Relaxed point defects in ZnAsLaO (P63mc)

Each is one defect in a periodic cell, named by the atoms that it adds and removes. Nearby atoms may have rearranged, and its site needn't be the most stable one. Unless it was free, the lattice is the bulk crystal's, which may come from another functional.

As in place of one La atom (As15La13O14Zn14, charge -2), loosely relaxed in r2SCAN:
56
Lattice="2.0463 10.6328 0 -8.1852 7.0886 0 -2.0463 3.5443 10.8356" pbc="T T T"
Zn -4.106 7.096 0.007
Zn -0.025 7.079 0.026
Zn -2.047 10.627 0.026
Zn -4.092 14.18 0.017
Zn -6.127 17.7 0.049
Zn -2.049 3.531 0.065
Zn -6.148 10.667 0.05
As 0.012 2.346 0.743
As -6.128 5.889 0.724
As 0.003 9.436 0.726
As -4.102 9.467 0.749
As -2.046 5.89 0.757
As -6.167 13.012 0.779
As -2.032 12.975 0.772
La -4.1 4.712 2.861
La -0.009 4.692 2.878
La -6.138 8.246 2.905
La -2.054 8.244 2.884
La -4.105 11.801 2.878
La -0.007 11.792 2.904
La -6.14 15.338 2.905
O -2.057 3.534 3.405
O -4.084 7.068 3.383
O -6.162 10.617 3.432
O -2.075 10.598 3.381
O -4.1 14.176 3.406
O -6.144 17.7 3.405
O -0.03 7.018 3.461
Zn -2.102 3.474 5.439
Zn -4.122 7.073 5.426
Zn -2.048 10.624 5.418
Zn -4.093 14.171 5.444
Zn -6.131 10.552 5.48
Zn -8.207 14.142 5.506
Zn -6.155 17.737 5.475
As -4.093 4.721 6.11
As -6.144 8.222 6.133
As -2.072 8.256 6.103
As -4.116 11.812 6.085
As -0.039 11.789 6.103
As -6.155 15.338 6.09
As -8.22 11.692 6.157
La -2.017 5.998 8.335
La -4.13 9.455 8.276
La -6.203 13.012 8.345
La -2.074 12.972 8.261
La -4.109 16.544 8.301
La -8.161 16.611 8.278
As -8.383 10.598 8.493
O -2.165 3.627 8.808
O -2.073 10.659 8.842
O -4.076 14.16 8.841
O -4.087 7.099 8.883
O -5.781 10.837 8.894
O -8.221 14.306 8.863
O -6.123 17.235 8.949

As in place of one La atom (As15La13O14Zn14, charge -4), loosely relaxed in r2SCAN:
56
Lattice="2.0463 10.6328 0 -8.1852 7.0886 0 -2.0463 3.5443 10.8356" pbc="T T T"
Zn -4.004 7.061 0.037
Zn 0.073 7.063 0.011
Zn -2.061 10.53 0.007
Zn -6.146 10.649 0.022
Zn -3.96 14.097 0.008
Zn -1.979 3.555 0.062
As -6.074 5.86 0.612
As 0.039 2.394 0.832
As -1.947 5.893 0.803
As -4.121 9.437 0.776
As 0.004 9.398 0.767
As -1.933 12.898 0.784
As -6.085 12.986 0.774
La -4.03 4.694 2.777
La 0.038 4.719 2.915
La -2.031 8.248 2.852
La -6.109 8.262 2.911
La -4.071 11.788 2.859
La 0.047 11.778 2.915
La -6.108 15.351 2.852
O -4.076 7.067 3.337
O -4.065 14.18 3.325
O -2.021 3.522 3.395
O 0.037 7.108 3.353
O -6.109 10.602 3.434
O -2.049 10.597 3.361
O -6.09 17.693 3.409
Zn -2 3.486 5.447
Zn -4.086 7.095 5.388
Zn -2.002 10.605 5.395
Zn -8.144 14.142 5.394
Zn -4.068 14.16 5.372
Zn -6.136 10.565 5.503
Zn -6.084 17.711 5.491
As -4.065 4.711 5.919
As -4.067 11.81 6.04
As -2.011 8.24 6.064
As -8.184 11.803 6.057
As 0.01 11.777 6.068
As -6.106 15.319 6.059
As -6.101 8.225 6.15
La -2.059 5.878 8.283
La -4.015 9.471 8.252
La -6.248 12.875 8.318
La -2.031 13.018 8.253
La -8.018 16.597 8.304
La -3.828 16.35 8.37
O -1.967 10.627 8.849
O -4.21 13.988 8.836
O -3.984 7.238 8.897
O -8.225 14.253 8.864
O -5.548 10.873 8.991
O -1.693 15.132 9.02
O -5.952 17.039 8.982
As -8.862 10.055 9.156
Zn -0.379 14.41 10.613

As in place of one La atom (As15La13O14Zn14, charge -6), loosely relaxed in r2SCAN:
56
Lattice="2.0463 10.6328 0 -8.1852 7.0886 0 -2.0463 3.5443 10.8356" pbc="T T T"
Zn -2.039 3.525 0.018
Zn -0.047 7.05 0.033
Zn -2.103 10.656 0.001
Zn -4.148 14.195 0.039
Zn -6.176 10.598 0.053
As -0.025 2.318 0.79
As -2.092 5.869 0.756
As -4.127 9.421 0.757
As -0.07 9.417 0.784
As -6.194 12.956 0.811
As -2.058 13.005 0.791
As -6.238 5.85 0.922
La -2.095 8.244 2.825
La -4.165 11.76 2.844
La -4.142 4.692 2.86
La -0.045 4.701 2.912
La -6.174 8.233 2.884
La -0.051 11.788 2.903
La -6.183 15.352 2.886
O -4.078 7.039 3.331
O -0.063 7.111 3.335
O -2.093 3.494 3.404
O -6.212 10.597 3.397
O -2.093 10.595 3.357
O -4.144 14.135 3.374
O -6.227 17.715 3.411
Zn -4.104 7.011 5.36
Zn -0.073 7.11 5.371
Zn -2.049 10.606 5.399
Zn -4.137 14.149 5.399
Zn -2.072 3.486 5.476
Zn -6.187 17.725 5.474
Zn -6.264 10.566 5.604
As -4.153 11.778 5.902
As -6.117 8.17 5.961
As -8.282 11.886 5.987
As -4.146 4.679 6.061
As -2.126 8.253 6.074
As -0.055 11.788 6.131
As -6.182 15.329 6.06
La -2.039 5.748 8.316
La -4.196 9.6 8.327
La -6.092 12.862 8.31
La -2.309 12.883 8.339
La -8.177 16.458 8.274
La -4.119 16.698 8.294
As -7.104 10.102 8.619
O -4.032 7.049 8.867
O -1.884 10.501 8.89
O -8.272 14.155 8.9
O -4.136 14.45 8.858
O -4.239 11.767 9.005
O -0.624 14.371 8.996
O -6.2 17.194 9
Zn -6.271 10.551 10.795
Zn -0.032 14.097 10.832

As in place of one La atom (As15La13O14Zn14, charge -1, atomic moments summing to 0.6 μB), relaxed in r2SCAN:
56
Lattice="2.0463 10.6328 0 -8.1852 7.0886 0 -2.0463 3.5443 10.8356" pbc="T T T"
Zn -4.104 7.103 0.012
Zn -0.018 7.08 0.029
Zn -2.042 10.639 0.04
Zn -6.143 10.656 0.047
Zn -4.094 14.175 0.016
Zn -2.055 3.544 0.07
Zn -6.109 17.692 0.077
As 0.007 2.343 0.72
As -6.118 5.888 0.712
As 0.012 9.44 0.711
As -2.047 5.902 0.755
As -4.094 9.471 0.759
As -6.161 13.001 0.77
As -2.033 12.983 0.774
La -4.093 4.725 2.865
La -0.01 4.701 2.856
La -6.144 8.25 2.908
La -2.052 8.24 2.886
La -4.097 11.811 2.892
La -0.01 11.79 2.907
La -6.133 15.341 2.904
O -2.046 3.534 3.412
O -4.094 7.083 3.398
O -6.175 10.628 3.444
O -2.061 10.597 3.395
O -4.094 14.187 3.407
O -6.145 17.703 3.409
O -0.025 7.013 3.477
Zn -2.114 3.486 5.427
Zn -4.141 7.084 5.436
Zn -2.043 10.634 5.429
Zn -4.088 14.176 5.439
Zn -0.036 7.115 5.502
Zn -6.125 10.567 5.483
Zn -6.156 17.729 5.469
As -4.094 4.728 6.129
As -2.087 8.267 6.116
As -4.105 11.819 6.098
As -0.021 11.799 6.128
As -6.15 15.335 6.102
As -6.166 8.241 6.158
As -8.223 11.712 6.2
La -2.073 6.039 8.324
La -4.138 9.484 8.297
As -8.483 10.297 8.275
La -6.146 13.033 8.342
La -2.082 12.958 8.265
La -8.171 16.582 8.29
La -4.121 16.553 8.314
O -2.052 3.611 8.785
O -2.068 10.665 8.842
O -4.068 14.158 8.845
O -4.082 7.112 8.877
O -5.792 10.871 8.904
O -8.229 14.23 8.854
O -6.141 17.254 8.94

As in place of one La atom (As15La13O14Zn14, charge -3, atomic moments summing to 0.5 μB), loosely relaxed in r2SCAN:
56
Lattice="2.0463 10.6328 0 -8.1852 7.0886 0 -2.0463 3.5443 10.8356" pbc="T T T"
Zn -1.963 3.554 0.048
Zn -3.976 7.077 0.023
Zn 0.073 7.071 0.013
Zn -2.051 10.541 0.022
Zn -6.133 10.65 0.019
Zn -3.945 14.051 0.005
As -6.061 5.844 0.603
As 0.061 2.365 0.795
As -1.949 5.895 0.79
As -4.108 9.441 0.78
As 0.009 9.401 0.776
As -1.912 12.902 0.782
As -6.085 12.989 0.775
La -4.015 4.684 2.786
La 0.05 4.712 2.918
La -2.022 8.25 2.859
La -6.113 8.268 2.912
La -4.056 11.797 2.858
La 0.056 11.775 2.917
La -6.119 15.345 2.867
O -4.082 7.062 3.318
O -4.062 14.191 3.317
O -2.001 3.515 3.397
O 0.031 7.086 3.384
O -6.107 10.609 3.433
O -2.026 10.61 3.391
O -6.089 17.694 3.412
Zn -1.99 3.496 5.445
Zn -4.092 7.103 5.37
Zn -2.003 10.63 5.427
Zn -8.155 14.139 5.428
Zn -4.075 14.177 5.361
Zn -6.141 10.57 5.502
Zn -6.082 17.722 5.497
As -4.065 4.719 5.91
As -4.076 11.825 6.041
As -2.02 8.257 6.066
As -8.18 11.79 6.126
As 0.027 11.797 6.121
As -6.109 15.334 6.058
As -6.097 8.231 6.155
La -2.107 5.934 8.24
La -2.091 13.021 8.238
La -4.044 9.505 8.262
La -6.207 12.955 8.296
La -8.047 16.579 8.31
La -3.841 16.369 8.367
O -4.198 14.022 8.844
O -4.005 7.252 8.879
O -1.977 10.638 8.852
O -8.224 14.218 8.855
O -5.639 10.892 8.957
O -1.634 15.114 9
O -5.964 17.024 8.972
As -8.881 9.798 9.163
Zn -0.378 14.394 10.582

As in place of one La atom (As15La13O14Zn14, charge -5, atomic moments summing to 0.5 μB), loosely relaxed in r2SCAN:
56
Lattice="2.0463 10.6328 0 -8.1852 7.0886 0 -2.0463 3.5443 10.8356" pbc="T T T"
Zn -2.041 3.523 0.022
Zn -0.027 7.039 0.032
Zn -6.185 10.599 0.038
Zn -2.099 10.668 0.005
Zn -4.144 14.173 0.024
As -0.024 2.326 0.788
As -6.199 5.879 0.773
As -2.057 5.861 0.782
As -0.081 9.406 0.779
As -4.121 9.455 0.771
As -6.184 12.951 0.803
As -2.049 13.007 0.785
La -2.086 8.249 2.847
La -4.141 11.782 2.834
La -6.177 15.354 2.849
La -4.131 4.7 2.855
La -0.038 4.706 2.91
La -6.174 8.234 2.867
La -0.036 11.796 2.909
O -4.104 7.05 3.34
O -0.042 7.107 3.346
O -2.089 3.51 3.416
O -6.198 10.592 3.378
O -2.082 10.601 3.36
O -4.138 14.166 3.357
O -6.197 17.705 3.405
Zn -4.134 7.037 5.376
Zn -0.049 7.082 5.383
Zn -2.043 10.599 5.401
Zn -4.133 14.16 5.391
Zn -2.067 3.49 5.487
Zn -6.24 10.582 5.471
Zn -6.184 17.731 5.477
As -4.153 11.78 5.908
As -6.138 8.222 6.005
As -8.247 11.851 6.028
As -4.146 4.693 6.061
As -2.115 8.236 6.071
As -0.058 11.789 6.136
As -6.175 15.332 6.054
La -2.06 5.745 8.319
La -4.179 9.554 8.321
La -6.117 12.883 8.32
La -8.181 16.459 8.265
La -4.124 16.676 8.294
La -2.336 12.867 8.352
O -4.036 7.075 8.867
As -7.273 10.017 8.855
O -1.934 10.464 8.879
O -8.256 14.143 8.884
O -4.178 14.41 8.852
O -4.323 11.709 9.002
O -0.677 14.378 8.993
O -6.197 17.167 8.986
Zn -6.089 10.656 10.823
Zn -0.071 14.113 10.83

As in place of one Zn atom (As15La14O14Zn13, charge +3), loosely relaxed in r2SCAN:
56
Lattice="2.0463 10.6328 0 -8.1852 7.0886 0 -2.0463 3.5443 10.8356" pbc="T T T"
Zn 0.019 7.046 0
As -8.179 7.089 0.04
Zn -6.054 10.615 0.004
Zn -2.089 10.722 0
Zn -4.156 14.121 0.004
As -0.002 2.318 0.659
As -6.147 5.902 0.678
As -2.032 5.9 0.742
As -4.038 9.432 0.743
As 0.034 9.493 0.66
As -6.165 12.956 0.75
As -2.059 13.046 0.738
La -4.093 11.811 2.886
La -4.052 4.696 2.982
La 0.013 4.764 2.966
La -6.1 8.279 2.971
La -2.075 8.26 2.965
La -0.023 11.825 2.979
La -6.124 15.329 2.981
O -0.007 7.103 3.443
O -6.161 10.621 3.42
O -2.034 10.63 3.423
O -4.081 14.188 3.428
O -6.133 17.728 3.389
O -2.019 3.54 3.451
O -4.088 7.066 3.453
Zn -6.147 10.624 5.45
Zn -6.141 17.712 5.442
Zn -2.033 3.539 5.489
Zn -4.085 7.065 5.487
Zn -2.056 10.645 5.452
Zn -8.183 14.19 5.481
Zn -4.093 14.172 5.458
As -6.136 8.259 6.128
As -2.053 8.291 6.136
As -4.115 11.812 6.117
As -6.137 15.364 6.143
As -4.086 4.711 6.174
As -8.19 11.82 6.163
As -0.002 11.816 6.158
La -2.048 6.018 8.219
La -8.104 9.396 8.226
La -2.149 12.946 8.214
La -4.09 9.461 8.284
La -6.146 12.992 8.282
La -8.184 16.548 8.291
La -4.095 16.532 8.283
O -4.082 7.102 8.823
O -6.139 10.614 8.828
O -2.054 10.649 8.835
O -8.185 14.183 8.839
O -4.098 14.175 8.836
O -6.132 17.723 8.836
O -2.045 3.546 9.068
Zn -4.159 7.108 10.822
Zn -6.11 10.66 10.83

As in place of one Zn atom (As15La14O14Zn13, charge +2, atomic moments summing to 0.6 μB), loosely relaxed in r2SCAN:
56
Lattice="2.0463 10.6328 0 -8.1852 7.0886 0 -2.0463 3.5443 10.8356" pbc="T T T"
Zn -2.096 3.578 0.017
Zn 0.018 7.04 0.009
Zn -4.052 7.111 0.017
Zn -6.083 10.649 0.018
Zn -2.085 10.67 0.015
Zn -4.105 14.122 0.019
As -6.146 17.729 0.04
As -0.005 2.415 0.697
As -6.085 5.869 0.695
As -2.028 5.917 0.742
As -4.076 9.441 0.739
As -0.043 9.421 0.694
As -6.136 12.985 0.743
As -2.036 13.001 0.731
La -4.063 4.704 2.938
La 0.001 4.752 2.929
La -6.107 8.285 2.934
La -2.068 8.264 2.936
La -4.091 11.809 2.885
La -0.016 11.818 2.949
La -6.128 15.336 2.941
O -2.033 3.537 3.449
O -4.094 7.074 3.442
O 0 7.098 3.437
O -6.156 10.628 3.422
O -2.038 10.632 3.428
O -4.081 14.182 3.426
O -6.133 17.728 3.387
Zn -6.148 10.626 5.447
Zn -6.141 17.713 5.436
Zn -2.038 3.542 5.483
Zn -4.091 7.069 5.473
Zn -2.053 10.642 5.454
Zn -8.181 14.185 5.47
Zn -4.091 14.172 5.454
As -6.141 8.261 6.128
As -2.055 8.285 6.134
As -4.112 11.813 6.125
As -6.137 15.363 6.139
As -4.09 4.715 6.171
As -8.19 11.82 6.158
As 0 11.818 6.156
La -2.137 12.95 8.247
La -2.051 6.003 8.255
La -8.113 9.402 8.256
La -4.094 9.463 8.294
La -6.154 12.988 8.297
La -4.084 16.531 8.293
La -8.182 16.554 8.293
O -4.086 7.111 8.838
O -6.138 10.621 8.838
O -2.05 10.636 8.834
O -8.187 14.195 8.84
O -4.107 14.17 8.837
O -6.121 17.714 8.839
O -2.05 3.544 9.014

La in place of one O atom (As14La15O13Zn14, charge +1, atomic moments summing to 1.1 μB), relaxed in r2SCAN:
56
Lattice="2.0463 10.6328 0 -8.1852 7.0886 0 -2.0463 3.5443 10.8356" pbc="T T T"
Zn -2.073 3.574 0.02
Zn -4.064 7.101 0.018
Zn 0.002 7.057 0.017
Zn -6.107 10.631 0.024
Zn -2.045 10.666 0.021
Zn -4.119 14.16 0.025
As -0.005 2.355 0.618
As -6.143 5.919 0.613
As 0.02 9.445 0.62
As -2.039 5.916 0.746
As -4.051 9.451 0.732
As -6.151 12.971 0.741
As -2.06 13.029 0.731
La -6.137 17.72 2.232
La -0.061 4.618 2.899
La -4.16 4.843 2.914
La -1.909 8.278 2.891
La -4.093 11.823 2.856
La -5.792 8.468 3.088
La -0.349 12.018 3.076
La -6.137 14.977 3.125
O -2.183 3.658 3.48
O -0.03 6.928 3.49
O -3.923 7.154 3.48
O -2.16 10.615 3.474
O -6.103 10.737 3.474
O -4.023 14.092 3.494
Zn -6.122 17.673 5.251
Zn -2.076 3.56 5.537
Zn -4.05 7.107 5.524
Zn -2.069 10.616 5.516
Zn -6.141 10.651 5.516
Zn -8.193 14.141 5.537
Zn -4.079 14.157 5.538
As -8.19 11.796 6.148
As 0.007 11.788 6.133
As -4.125 4.76 6.153
As -6.133 8.265 6.157
As -2.023 8.286 6.168
As -4.106 11.802 6.179
As -6.148 15.344 6.199
La -2.059 5.962 8.209
La -8.145 9.411 8.185
La -2.099 12.972 8.201
La -4.096 9.454 8.331
La -6.156 12.988 8.325
La -4.109 16.54 8.308
La -8.179 16.551 8.308
O -2.051 3.545 8.54
O -4.1 7.097 8.843
O -6.136 10.626 8.842
O -2.045 10.632 8.841
O -4.098 14.182 8.85
O -8.186 14.18 8.851
O -6.139 17.717 8.85
Zn -2.049 3.55 10.401

La in place of one O atom (As14La15O13Zn14, charge +3, atomic moments summing to 1.1 μB), loosely relaxed in r2SCAN:
56
Lattice="2.0463 10.6328 0 -8.1852 7.0886 0 -2.0463 3.5443 10.8356" pbc="T T T"
Zn -2.006 3.565 0.018
Zn -4.065 7.082 0.006
Zn -0.036 7.114 0.013
Zn -6.143 10.515 -0.001
Zn 2.03 10.643 0.014
As -2.137 13.084 0.549
As -3.969 9.481 0.571
As -6.156 12.899 0.587
As -2.037 5.91 0.687
As -6.178 5.946 0.76
As 0.068 9.488 0.808
As -0.004 2.277 0.861
La -5.637 8.517 2.71
La -0.512 12.074 2.696
La -6.122 14.895 2.659
La -4.12 11.809 2.848
La -0.078 4.63 2.878
La -4.164 4.858 2.882
La -1.872 8.272 2.883
O -2.188 3.639 3.395
O 0.013 6.922 3.405
O -3.901 7.155 3.415
O -2.199 10.61 3.398
O -6.117 10.715 3.399
O -4.034 14.071 3.382
La -6.178 17.651 3.75
Zn -2.053 3.58 5.428
Zn -4.051 7.083 5.441
Zn -0.02 7.061 5.44
Zn -2.092 10.597 5.43
Zn -6.159 10.663 5.433
Zn -4.058 14.159 5.416
As -6.179 8.254 5.941
As 0.018 11.8 5.913
As -6.139 15.385 5.97
As -4.1 4.73 6.112
As -2.041 8.27 6.144
As -8.199 11.807 6.134
As -4.107 11.808 6.136
Zn -6.156 17.734 6.604
La -2.053 5.894 8.247
La -6.109 13.011 8.233
La -2.028 12.978 8.224
La -4.111 9.46 8.277
La -8.322 16.449 8.324
La -3.963 16.49 8.298
La -8.196 9.607 8.351
O -6.18 17.759 8.652
O -2.063 3.558 8.829
O -4.052 7.081 8.831
O -2.063 10.649 8.826
O -6.156 10.657 8.817
O -8.206 14.125 8.826
O -4 14.18 8.792
Zn -6.22 17.775 10.737
Zn -4.003 14.216 10.798

La in place of one O atom (As14La15O13Zn14, charge +5), loosely relaxed in r2SCAN:
56
Lattice="2.0463 10.6328 0 -8.1852 7.0886 0 -2.0463 3.5443 10.8356" pbc="T T T"
Zn -2.013 3.589 0
Zn -4.047 7.079 0.01
Zn -0.046 7.089 0.009
Zn 2.018 10.645 0.06
As -3.981 9.483 0.588
As -6.161 12.871 0.589
As -2.127 13.07 0.57
As -2.041 5.906 0.705
As 0 2.311 0.808
As -6.176 5.942 0.788
As 0.056 9.463 0.816
La -5.722 8.515 2.563
La -0.409 12.049 2.558
La -6.137 14.877 2.562
La -0.069 4.637 2.868
La -4.122 4.834 2.864
La -1.936 8.249 2.863
La -4.089 11.81 2.872
O -2.158 3.582 3.371
O 0.027 6.975 3.389
O -4.009 7.167 3.384
O -2.102 10.642 3.36
O -6.1 10.675 3.363
O -4.079 14.124 3.36
La -6.142 17.715 4.113
Zn -2.039 3.59 5.395
Zn -4.057 7.063 5.405
Zn -0.054 7.06 5.416
Zn -2.089 10.591 5.383
Zn -6.155 10.67 5.391
Zn -4.046 14.159 5.385
As -6.198 8.244 5.944
As 0.044 11.792 5.925
As -6.146 15.426 5.953
As -4.099 4.718 6.097
As -2.066 8.277 6.121
As -8.185 11.809 6.112
As -4.101 11.811 6.106
Zn -6.151 17.746 6.828
La -2.055 5.887 8.229
La -6.101 13.002 8.226
La -2.029 12.977 8.229
La -4.113 9.469 8.286
La -3.914 16.467 8.332
La -8.205 9.657 8.417
La -8.363 16.43 8.355
O -2.08 3.558 8.833
O -4.051 7.088 8.827
O -2.076 10.649 8.832
O -6.152 10.674 8.832
O -8.2 14.116 8.797
O -4.008 14.17 8.804
O -6.187 17.775 8.755
Zn -8.179 14.051 10.789
Zn -4.004 14.203 10.799
Zn -6.224 17.762 10.773

La in place of one O atom (As14La15O13Zn14, charge -1), loosely relaxed in r2SCAN:
56
Lattice="2.0463 10.6328 0 -8.1852 7.0886 0 -2.0463 3.5443 10.8356" pbc="T T T"
Zn -2.057 3.56 0.023
Zn -4.076 7.096 0.019
Zn 0.002 7.068 0.022
Zn -6.116 10.622 0.028
Zn -2.035 10.658 0.025
Zn -4.112 14.161 0.026
As 0.006 2.346 0.593
As -6.137 5.908 0.577
As 0.031 9.448 0.579
As -2.04 5.909 0.73
As -4.05 9.449 0.721
As -6.146 12.965 0.725
As -2.055 13.022 0.718
La -6.129 17.708 2.294
La -0.059 4.582 2.894
La -4.185 4.858 2.909
La -1.885 8.289 2.88
La -4.083 11.818 2.864
La -5.866 8.435 3.073
La -0.272 11.98 3.059
La -6.146 15.031 3.089
O -2.19 3.68 3.491
O -0.046 6.899 3.492
O -3.905 7.154 3.486
O -2.183 10.597 3.485
O -6.098 10.761 3.493
O -4.008 14.076 3.498
Zn -6.146 17.705 5.22
Zn -2.089 3.56 5.529
Zn -4.054 7.12 5.511
Zn -6.138 10.649 5.523
Zn -2.065 10.619 5.513
Zn -8.184 14.139 5.525
Zn -4.091 14.17 5.53
As -4.129 4.77 6.166
As -6.126 8.274 6.189
As -2.018 8.282 6.178
As -8.196 11.796 6.165
As -4.103 11.812 6.191
As -0.014 11.804 6.173
As -6.153 15.349 6.212
La -2.06 5.959 8.231
La -8.149 9.413 8.2
La -2.098 12.976 8.226
La -4.098 9.453 8.327
La -6.158 12.996 8.326
La -4.116 16.544 8.302
La -8.178 16.553 8.303
O -2.052 3.558 8.56
O -4.103 7.096 8.834
O -6.122 10.635 8.831
O -2.049 10.62 8.833
O -8.179 14.186 8.841
O -4.111 14.189 8.84
O -6.14 17.706 8.838
Zn -2.031 3.547 10.434

La in place of one O atom (As14La15O13Zn14, charge -3), loosely relaxed in r2SCAN:
56
Lattice="2.0463 10.6328 0 -8.1852 7.0886 0 -2.0463 3.5443 10.8356" pbc="T T T"
Zn -2.048 3.57 0.017
Zn -4.074 7.086 0.018
Zn 0.014 7.069 0.016
Zn -6.108 10.631 0.021
Zn -2.037 10.645 0.036
Zn -4.111 14.191 0.028
As 0.014 2.376 0.552
As -6.138 5.933 0.595
As 0.03 9.445 0.579
As -2.053 13.022 0.628
As -2.029 5.909 0.702
As -4.058 9.441 0.692
As -6.13 12.972 0.708
La -6.182 17.796 2.325
La 0.023 4.57 2.889
La -4.207 4.699 2.904
La -1.905 8.23 2.876
La -3.979 11.86 2.879
La -6.181 15.097 3.04
La -5.828 8.399 3.065
La -0.448 12.089 3.131
O -2.054 3.77 3.503
O -0.045 6.893 3.502
O -3.901 7.098 3.502
O -2.22 10.438 3.518
O -6.048 10.749 3.515
O -4.162 14.131 3.497
Zn -6.178 17.725 5.201
Zn -2.084 3.588 5.523
Zn -4.052 7.092 5.512
Zn -6.125 10.641 5.529
Zn -2.078 10.609 5.524
Zn -8.177 14.137 5.526
Zn -4.108 14.164 5.512
As -4.139 4.753 6.17
As -6.12 8.269 6.195
As -2.015 8.266 6.199
As -8.183 11.8 6.189
As -4.1 11.816 6.206
As -0.028 11.82 6.189
As -6.161 15.357 6.22
La -2.052 5.954 8.24
La -8.144 9.415 8.212
La -2.095 12.976 8.239
La -4.096 9.446 8.319
La -6.149 12.993 8.323
La -4.118 16.542 8.293
La -8.171 16.559 8.298
O -2.056 3.562 8.575
O -4.094 7.097 8.816
O -6.115 10.629 8.821
O -2.05 10.613 8.822
O -8.167 14.195 8.828
O -4.103 14.177 8.834
O -6.142 17.715 8.828
Zn -2.024 3.54 10.457

La in place of one O atom (As14La15O13Zn14, charge +2, atomic moments summing to 1.7 μB), loosely relaxed in r2SCAN:
56
Lattice="2.0463 10.6328 0 -8.1852 7.0886 0 -2.0463 3.5443 10.8356" pbc="T T T"
Zn -2.002 3.57 0.016
Zn -4.084 7.067 0.019
Zn -0.023 7.116 0.016
As -2.124 13.093 0.546
As -3.971 9.467 0.572
As -6.152 12.889 0.552
As -2.034 5.914 0.689
As 0.004 2.279 0.799
As -6.2 5.932 0.753
As 0.095 9.482 0.814
La -0.484 12.102 2.747
La -5.681 8.54 2.77
La -4.087 11.806 2.814
La -6.128 14.796 2.776
La -0.095 4.569 2.888
La -4.185 4.897 2.885
La -1.864 8.271 2.886
O -2.229 3.686 3.42
O -0.031 6.872 3.433
O -3.903 7.179 3.43
O -2.199 10.596 3.412
O -6.099 10.78 3.414
O -3.986 14.046 3.411
La -6.173 17.711 3.54
Zn -2.073 3.578 5.449
Zn -2.089 10.595 5.441
Zn -6.152 10.679 5.443
Zn -4.047 14.156 5.442
Zn -0.03 7.047 5.461
Zn -4.063 7.097 5.455
As -0.004 11.808 5.941
As -6.159 8.282 5.968
As -6.141 15.37 5.966
As -4.108 4.752 6.135
As -8.205 11.795 6.148
As -2.045 8.269 6.157
As -4.1 11.81 6.153
Zn -6.146 17.73 6.474
La -6.11 13.001 8.239
La -2.036 12.984 8.222
La -2.051 5.896 8.254
La -4.107 9.463 8.292
La -8.193 9.576 8.33
La -8.304 16.463 8.302
La -3.982 16.502 8.294
O -6.173 17.752 8.623
O -2.06 3.545 8.802
O -4.056 7.088 8.828
O -6.162 10.642 8.824
O -2.059 10.66 8.823
O -8.193 14.12 8.795
O -4.006 14.187 8.81
Zn -6.224 17.767 10.734
Zn -2.059 3.55 10.807
Zn -8.179 14.065 10.812
Zn -3.989 14.212 10.824

La in place of one O atom (As14La15O13Zn14, charge +4, atomic moments summing to 0.6 μB), loosely relaxed in r2SCAN:
56
Lattice="2.0463 10.6328 0 -8.1852 7.0886 0 -2.0463 3.5443 10.8356" pbc="T T T"
Zn -2.021 3.58 0.011
Zn -4.05 7.078 0
Zn -0.036 7.11 0.016
Zn 2.023 10.646 0.025
As -3.992 9.473 0.599
As -6.154 12.887 0.59
As -2.14 13.077 0.558
As -6.167 5.93 0.733
As -2.036 5.911 0.697
As -0.016 2.298 0.828
As 0.068 9.485 0.838
La -5.736 8.451 2.613
La -6.078 14.892 2.606
La -0.47 12.099 2.656
La -0.055 4.65 2.876
La -4.154 4.856 2.887
La -1.916 8.249 2.874
La -4.113 11.783 2.869
O -2.164 3.644 3.394
O 0.048 6.975 3.395
O -3.959 7.17 3.406
O -2.138 10.62 3.38
O -6.11 10.656 3.376
O -4.036 14.069 3.374
La -6.153 17.717 3.907
Zn -2.043 3.595 5.419
Zn -4.068 7.079 5.432
Zn -0.033 7.069 5.427
Zn -2.086 10.588 5.406
Zn -6.157 10.655 5.406
Zn -4.055 14.155 5.404
As -6.193 8.251 5.944
As 0.032 11.8 5.931
As -6.142 15.413 5.943
As -4.104 4.723 6.113
As -2.055 8.27 6.137
As -8.185 11.815 6.119
As -4.101 11.803 6.123
Zn -6.148 17.736 6.715
La -2.058 5.892 8.236
La -6.107 13.003 8.226
La -2.037 12.982 8.228
La -4.107 9.467 8.276
La -8.347 16.439 8.336
La -3.936 16.475 8.32
La -8.199 9.636 8.37
O -6.178 17.76 8.689
O -2.076 3.556 8.839
O -4.055 7.088 8.83
O -6.151 10.668 8.82
O -2.068 10.656 8.832
O -8.202 14.12 8.808
O -4.017 14.166 8.817
Zn -6.221 17.757 10.729
Zn -8.197 14.057 10.809
Zn -4.006 14.206 10.821

La in place of one O atom (As14La15O13Zn14, charge -2, atomic moments summing to 0.5 μB), loosely relaxed in r2SCAN:
56
Lattice="2.0463 10.6328 0 -8.1852 7.0886 0 -2.0463 3.5443 10.8356" pbc="T T T"
Zn -2.048 3.564 0.01
Zn -4.078 7.092 0.023
Zn 0.008 7.06 0.017
Zn -6.104 10.632 0.021
Zn -2.035 10.651 0.022
Zn -4.108 14.184 0.028
As 0.017 2.371 0.555
As -6.149 5.931 0.604
As 0.026 9.441 0.575
As -2.039 5.901 0.712
As -4.049 9.449 0.708
As -6.13 12.973 0.718
As -2.048 13.022 0.654
La -6.196 17.787 2.307
La -0.001 4.576 2.885
La -4.183 4.747 2.926
La -1.904 8.241 2.876
La -4.01 11.854 2.888
La -5.847 8.41 3.064
La -0.397 12.046 3.129
La -6.174 15.093 3.051
O -2.082 3.749 3.509
O -0.039 6.895 3.493
O -3.911 7.105 3.492
O -2.209 10.472 3.507
O -6.055 10.751 3.498
O -4.121 14.129 3.496
Zn -6.167 17.719 5.208
Zn -2.069 3.574 5.537
Zn -4.055 7.097 5.509
Zn -6.123 10.643 5.518
Zn -2.075 10.601 5.523
Zn -8.177 14.136 5.52
Zn -4.111 14.175 5.519
As -4.131 4.752 6.17
As -6.123 8.271 6.188
As -2.018 8.264 6.192
As -8.176 11.798 6.182
As -4.1 11.817 6.198
As -0.024 11.807 6.195
As -6.162 15.358 6.215
La -2.055 5.956 8.234
La -8.147 9.414 8.207
La -2.098 12.974 8.237
La -4.099 9.447 8.322
La -6.153 12.995 8.326
La -4.118 16.544 8.292
La -8.173 16.556 8.305
O -2.051 3.557 8.567
O -4.098 7.095 8.814
O -6.122 10.63 8.828
O -2.051 10.612 8.826
O -8.168 14.191 8.83
O -4.107 14.183 8.829
O -6.141 17.719 8.834
Zn -2.029 3.544 10.446
